Relaxed structures: Fm-3m YSe(100) on I4/mmm Bi2O2Te(112)

7 cells of YSe(100) on 3 of Bi2O2Te(112), with [013] along [3-1-1]; the film is strained by +3.2% and −1.6% in the plane and +0.0% along its normal. The learned potential PET-MAD placed the film on the substrate, for up to three pairs of terminations. DFT then relaxed up to 6 Å on each side of the interface, with the rest of the substrate held and the rest of the film rigid, and the same atoms of each slab alone.

The strained slab of Fm-3m YSe(100) alone (35 Se and 35 Y atoms), relaxed in r2SCAN+rVV10:
70
Lattice="5.6281 6.9438 0 -11.2562 6.9438 0 0 0 25.6" pbc="T T F"
Se 0.552 2.15 6.796
Se -3.468 3.142 6.796
Se 1.356 6.118 6.796
Se -2.664 7.11 6.796
Se -6.684 8.102 6.796
Se -1.86 11.078 6.796
Se -5.88 12.07 6.796
Y -1.056 4.63 7.274
Y -5.076 5.622 7.274
Y -9.096 6.614 7.274
Y 3.768 7.606 7.274
Y -0.252 8.598 7.274
Y -4.272 9.59 7.274
Y -8.292 10.582 7.274
Y 0.553 2.15 9.765
Y -3.467 3.142 9.765
Y 1.357 6.118 9.765
Y -2.663 7.11 9.765
Y -6.684 8.102 9.765
Y -1.859 11.078 9.765
Y -5.879 12.07 9.765
Se -1.055 4.63 10.015
Se -5.076 5.622 10.015
Se -9.096 6.614 10.015
Se 3.769 7.606 10.015
Se -0.251 8.598 10.015
Se -4.271 9.59 10.015
Se -8.292 10.582 10.015
Se 0.553 2.152 12.804
Se -3.467 3.144 12.804
Y -1.055 4.632 12.804
Y -5.075 5.623 12.804
Se 1.357 6.119 12.804
Y -9.095 6.615 12.804
Se -2.663 7.111 12.804
Y 3.769 7.607 12.804
Se -6.683 8.104 12.804
Y -0.251 8.6 12.804
Y -4.271 9.591 12.804
Y -8.291 10.583 12.804
Se -1.859 11.079 12.804
Se -5.879 12.071 12.804
Se -1.056 4.628 15.595
Se -5.076 5.62 15.595
Se -9.097 6.612 15.595
Se 3.768 7.604 15.595
Se -0.252 8.596 15.595
Se -4.272 9.588 15.595
Se -8.293 10.58 15.595
Y 0.552 2.148 15.73
Y -3.468 3.14 15.73
Y 1.356 6.116 15.73
Y -2.664 7.108 15.73
Y -6.684 8.1 15.73
Y -1.86 11.076 15.73
Y -5.88 12.068 15.73
Y -1.055 4.63 18.311
Y -5.075 5.622 18.311
Y -9.095 6.614 18.311
Y 3.769 7.606 18.311
Y -0.251 8.598 18.311
Y -4.271 9.59 18.311
Y -8.291 10.582 18.311
Se 0.553 2.149 18.698
Se -3.467 3.141 18.698
Se 1.357 6.117 18.698
Se -2.663 7.109 18.698
Se -6.683 8.101 18.698
Se -1.859 11.077 18.698
Se -5.879 12.069 18.698
